Relaxed structures: Y(0001) on Ti-ended Ti3AlC2(0001) (312 MAX structure)

The metal film is strained to fit the substrate, and the learned potential PET-MAD placed it. DFT then relaxed the substrate's upper half and the film's two nearest planes, with the rest of the film rigid.

The substrate's slab alone (18 Al, 36 C and 54 Ti atoms), relaxed in r2SCAN+rVV10:
108
Lattice="-4.5959 -7.9603 0 9.1918 0 0 0 0 39.0277" pbc="T T F"
Al -3.064 -5.307 5.5
Al 0 -5.307 5.5
Al 3.064 -5.307 5.5
Al -1.532 -2.654 5.5
Al 1.532 -2.654 5.5
Al 4.596 -2.654 5.5
Al 0 0 5.5
Al 3.064 0 5.5
Al 6.128 0 5.5
Ti -3.064 -7.076 7.735
Ti 0 -7.076 7.735
Ti 3.064 -7.076 7.735
Ti -1.532 -4.422 7.735
Ti 1.532 -4.422 7.735
Ti 4.596 -4.422 7.735
Ti 0 -1.769 7.735
Ti 3.064 -1.769 7.735
Ti 6.128 -1.769 7.735
C -1.532 -6.191 8.824
C 1.532 -6.191 8.824
C 4.596 -6.191 8.824
C 0 -3.538 8.824
C 3.064 -3.538 8.824
C 6.128 -3.538 8.824
C 1.532 -0.884 8.824
C 4.596 -0.884 8.824
C 7.66 -0.884 8.824
Ti -3.064 -5.307 10.103
Ti 0 -5.307 10.103
Ti 3.064 -5.307 10.103
Ti -1.532 -2.653 10.103
Ti 1.532 -2.653 10.103
Ti 4.596 -2.653 10.103
Ti 0 0 10.103
Ti 3.064 0 10.103
Ti 6.128 0 10.103
C -3.064 -7.076 11.401
C 0 -7.076 11.401
C 3.064 -7.076 11.401
C -1.532 -4.422 11.401
C 1.532 -4.422 11.401
C 4.596 -4.422 11.401
C 0 -1.769 11.401
C 3.064 -1.769 11.401
C 6.128 -1.769 11.401
Ti -1.532 -6.191 12.473
Ti 1.532 -6.191 12.473
Ti 4.596 -6.191 12.473
Ti 0 -3.538 12.473
Ti 3.064 -3.538 12.473
Ti 6.128 -3.538 12.473
Ti 1.532 -0.884 12.473
Ti 4.596 -0.884 12.473
Ti 7.66 -0.884 12.473
Al -3.064 -5.307 14.757
Al 0 -5.307 14.757
Al 3.064 -5.307 14.757
Al -1.532 -2.653 14.757
Al 1.532 -2.653 14.757
Al 4.596 -2.653 14.757
Al 0 0 14.757
Al 3.064 0 14.757
Al 6.128 0 14.757
Ti -1.532 -6.191 17.043
Ti 1.532 -6.191 17.043
Ti 4.596 -6.191 17.043
Ti 0 -3.538 17.043
Ti 3.064 -3.538 17.043
Ti 6.128 -3.538 17.043
Ti 1.532 -0.884 17.043
Ti 4.595 -0.884 17.043
Ti 7.659 -0.884 17.043
C -3.064 -7.075 18.118
C 0 -7.075 18.118
C 3.064 -7.075 18.118
C -1.532 -4.422 18.118
C 1.532 -4.422 18.118
C 4.596 -4.422 18.118
C 0 -1.769 18.118
C 3.064 -1.769 18.118
C 6.128 -1.769 18.118
Ti -3.064 -5.307 19.396
Ti 0 -5.307 19.396
Ti 3.064 -5.307 19.396
Ti -1.532 -2.653 19.396
Ti 1.532 -2.653 19.396
Ti 4.596 -2.653 19.396
Ti 0 0 19.396
Ti 3.064 0 19.396
Ti 6.128 0 19.396
C -1.532 -6.191 20.725
C 1.532 -6.191 20.725
C 4.596 -6.191 20.725
C 0 -3.538 20.725
C 3.064 -3.538 20.725
C 6.128 -3.538 20.725
C 1.532 -0.884 20.725
C 4.596 -0.884 20.725
C 7.66 -0.884 20.725
Ti -3.064 -7.076 21.748
Ti 0 -7.076 21.748
Ti 3.064 -7.076 21.748
Ti -1.532 -4.422 21.748
Ti 1.532 -4.422 21.748
Ti 4.596 -4.422 21.748
Ti 0 -1.769 21.748
Ti 3.064 -1.769 21.748
Ti 6.128 -1.769 21.748

The strained film alone (28 Y atoms), relaxed in r2SCAN+rVV10:
28
Lattice="-4.5959 -7.9603 0 9.1918 0 0 0 0 39.0277" pbc="T T F"
Y 0.308 -7.595 23.811
Y 3.591 -6.457 23.811
Y -2.318 -5.32 23.811
Y 0.965 -4.183 23.811
Y 4.248 -3.046 23.811
Y 7.53 -1.909 23.811
Y 1.621 -0.771 23.811
Y -1.662 -7.211 26.664
Y 1.621 -6.074 26.664
Y 4.903 -4.937 26.664
Y -1.006 -3.799 26.664
Y 2.277 -2.662 26.664
Y 5.56 -1.525 26.664
Y 8.843 -0.388 26.664
Y 0.307 -7.583 29.655
Y 3.59 -6.446 29.655
Y -2.319 -5.309 29.655
Y 0.964 -4.172 29.655
Y 4.247 -3.035 29.655
Y 7.53 -1.897 29.655
Y 1.621 -0.76 29.655
Y -1.662 -7.204 32.497
Y 1.621 -6.067 32.497
Y 4.903 -4.93 32.497
Y -1.006 -3.793 32.497
Y 2.277 -2.656 32.497
Y 5.56 -1.518 32.497
Y 8.843 -0.381 32.497
